Relaxed crystal structures

LiCaN (Pnma), relaxed in PBE:
{"group": "Pnma", "cell": {"a": 8.497, "b": 3.661, "c": 5.543}, "sites": [["Ca", "4c", 0.1565, 0.25, 0.0267], ["Li", "4c", 0.0468, 0.25, 0.5758], ["N", "4c", 0.4077, 0.25, 0.2401]]}

Ca4TiN4 (P-1), relaxed in PBE:
{"group": "P-1", "cell": {"a": 6.003, "b": 6.029, "c": 9.017, "alpha": 71.61, "beta": 79.68, "gamma": 68.01}, "sites": [["Ca", "2i", 0.2406, 0.2309, 0.9827], ["Ca", "2i", 0.2679, 0.584, 0.1785], ["Ca", "2i", 0.7695, 0.5206, 0.4265], ["Ca", "2i", 0.2626, 0.0459, 0.3953], ["Ti", "2i", 0.784, 0.1528, 0.2429], ["N", "2i", -0.0173, 0.3653, 0.1964], ["N", "2i", 0.6231, 0.1653, 0.0703], ["N", "2i", 0.5292, 0.2927, 0.3887], ["N", "2i", -0.0137, 0.8246, 0.3651]]}

Ca3Ga2N4 (C2/c), relaxed in PBE:
{"group": "C2/c", "cell": {"a": 10.689, "b": 8.392, "c": 5.615, "beta": 91.16}, "sites": [["Ca", "8f", 0.1163, 0.1355, 0.547], ["Ca", "4e", 0, 0.3991, 0.25], ["Ga", "8f", 0.2968, 0.1192, 0.0956], ["N", "8f", 0.117, 0.1745, 0.0166], ["N", "8f", 0.3426, 0.0821, 0.4336]]}

Ca3MoN4 (I-42m), relaxed in PBE:
{"group": "I-42m", "cell": {"a": 5.239, "c": 9.965}, "sites": [["Ca", "2a", 0, 0, 0], ["Ca", "4d", 0, 0.5, 0.25], ["Mo", "2b", 0, 0, 0.5], ["N", "8i", 0.2088, 0.2088, 0.3924]]}

Ca3CrN4 (Pmn21), relaxed in PBE:
{"group": "Pmn2_1", "cell": {"a": 7.468, "b": 6.493, "c": 5.195}, "sites": [["Ca", "4b", 0.243, 0.3265, 0.98], ["Ca", "2a", 0.5, 0.8599, 0.9793], ["Cr", "2a", 0, 0.8204, 0.0294], ["N", "4b", 0.2028, 0.6923, 0.9446], ["N", "2a", 0, 0.0882, 0.9552], ["N", "2a", 0.5, 0.1865, 0.8579]]}

Ca2NH (Fd-3m), relaxed in PBE:
{"group": "Fd-3m", "origin": 2, "cell": {"a": 10.105}, "sites": [["Ca", "32e", 0.262, 0.262, 0.262], ["N", "16d", 0.5, 0.5, 0.5], ["H", "16c", 0, 0, 0]]}

CaNH (Pnma), relaxed in PBE:
{"group": "Pnma", "cell": {"a": 6.982, "b": 3.597, "c": 5.749}, "sites": [["Ca", "4c", 0.3508, 0.25, 0.1645], ["N", "4c", 0.3885, 0.25, 0.7612], ["H", "4c", 0.4636, 0.25, 0.6052]]}

CaNH (Cmcm), relaxed in PBE:
{"group": "Cmcm", "cell": {"a": 3.574, "b": 12.37, "c": 3.594}, "sites": [["Ca", "4c", 0, 0.1627, 0.25], ["N", "4c", 0, 0.3504, 0.25], ["H", "4c", 0, 0.4345, 0.25]]}

CaNH (P21/m), relaxed in PBE:
{"group": "P2_1/m", "cell": {"a": 3.57, "b": 3.709, "c": 5.292, "beta": 97.9}, "sites": [["Ca", "2e", 0.2022, 0.25, 0.2814], ["N", "2e", 0.2611, 0.25, 0.742], ["H", "2e", 0.4811, 0.25, 0.8915]]}

CaNH (P4/nmm), relaxed in PBE:
{"group": "P4/nmm", "origin": 1, "cell": {"a": 4.635, "c": 3.991}, "sites": [["Ca", "2a", 0, 0, 0], ["N", "2c", 0, 0.5, 0.1913], ["H", "2c", 0, 0.5, 0.4512]]}

Ca4HfN4 (P-1), relaxed in PBE:
{"group": "P-1", "cell": {"a": 6.129, "b": 6.124, "c": 9.302, "alpha": 70.75, "beta": 81.44, "gamma": 68.5}, "sites": [["Ca", "2i", 0.2563, 0.2433, 0.9929], ["Ca", "2i", 0.2302, 0.6188, 0.1928], ["Ca", "2i", 0.763, 0.5245, 0.426], ["Ca", "2i", 0.2533, 0.0565, 0.4037], ["Hf", "2i", 0.7805, 0.1573, 0.2362], ["N", "2i", 0.988, 0.376, 0.1982], ["N", "2i", 0.6549, 0.1458, 0.0466], ["N", "2i", 0.5155, 0.3009, 0.3839], ["N", "2i", 0.9854, 0.8189, 0.3781]]}
